Computed properties of Fr2NbOF5 (I4mm)

The starting structure is a guess, made by putting other elements into another crystal's structure, with its cell estimated from like compounds, by learned potentials and a fit to DFT's volumes.

Method
r2SCAN: meta-GGA DFT (our DFT code), gave the structure
HSE06: hybrid DFT (our DFT code), at the r2SCAN geometry
PBEsol: plane-wave DFT (our DFT code), relaxed for itself
PET-MAD-S 1.6: machine-learned potential, relaxed for itself

Computing times, on virtual CPUs of a shared Intel Xeon server
Method | k-points | One run
r2SCAN (our DFT code) | 6×6×6 | 2.7 min on 1 CPU
PBEsol (our DFT code) | 6×6×6 | 98 s on 1 CPU
MS1 (VASP) | 6×6×6 | not given
r2SCAN+rVV10 (our DFT code) | 6×6×6 | 2.6 min on 2 CPUs
HSE06 (our DFT code) | 3×3×3 | 1.7 min on 1 CPU
DD-r2SCANH (VASP) | 3×3×3 | not given
PET-MAD-S 1.6 | n/a | under 1 s on 1 CPU
One run is the wall time to compute the 9-atom cell from scratch, at fixed geometry with those k-points, plus any analysis of its bands, orbitals and charges, which differs between methods. One run of DD-r2SCANH (VASP) leaves out the run for its permittivity.

Structure
Tetragonal, I4mm (No. 107), with a = 6.465 Å, c = 9.902 Å
O 2a (0, 0, 0.066)
F 2a (0, 0, 0.455), 8c (0.213, 0.213, 0.265)
Nb 2a (0, 0, 0.244)
Fr 4b (0, 1/2, 0.000)

Nb has 5 F at 1.96 to 2.09 and 1 O at 1.76 Å.

Properties
Band gap (eV): r2SCAN gives 5.02, HSE06 gives 6.30, PBEsol gives 4.52
Formation energy (eV/atom): r2SCAN gives −3.225, PBEsol gives −2.988
Volume per atom (Å³): r2SCAN gives 22.99, PBEsol gives 22.53, PET-MAD-S 1.6 gives 23.97
Mean static permittivity: r2SCAN gives 6.4, PBEsol gives 7.7
Bulk modulus (GPa): PBEsol gives 14, PET-MAD-S 1.6 gives 10
Mean electronic permittivity: r2SCAN gives 2.23, PBEsol gives 2.35
Shear modulus (GPa): PBEsol gives 5, PET-MAD-S 1.6 gives 4

In r2SCAN the gap is nearly direct; the valence edge is mainly O p and F p; the conduction edge is mainly Nb d. The hybrid DD-r2SCANH in the program VASP disagrees on the band gap, giving 9.25 eV.

Stability
At 0 K, r2SCAN finds no imaginary vibration at the zone centre.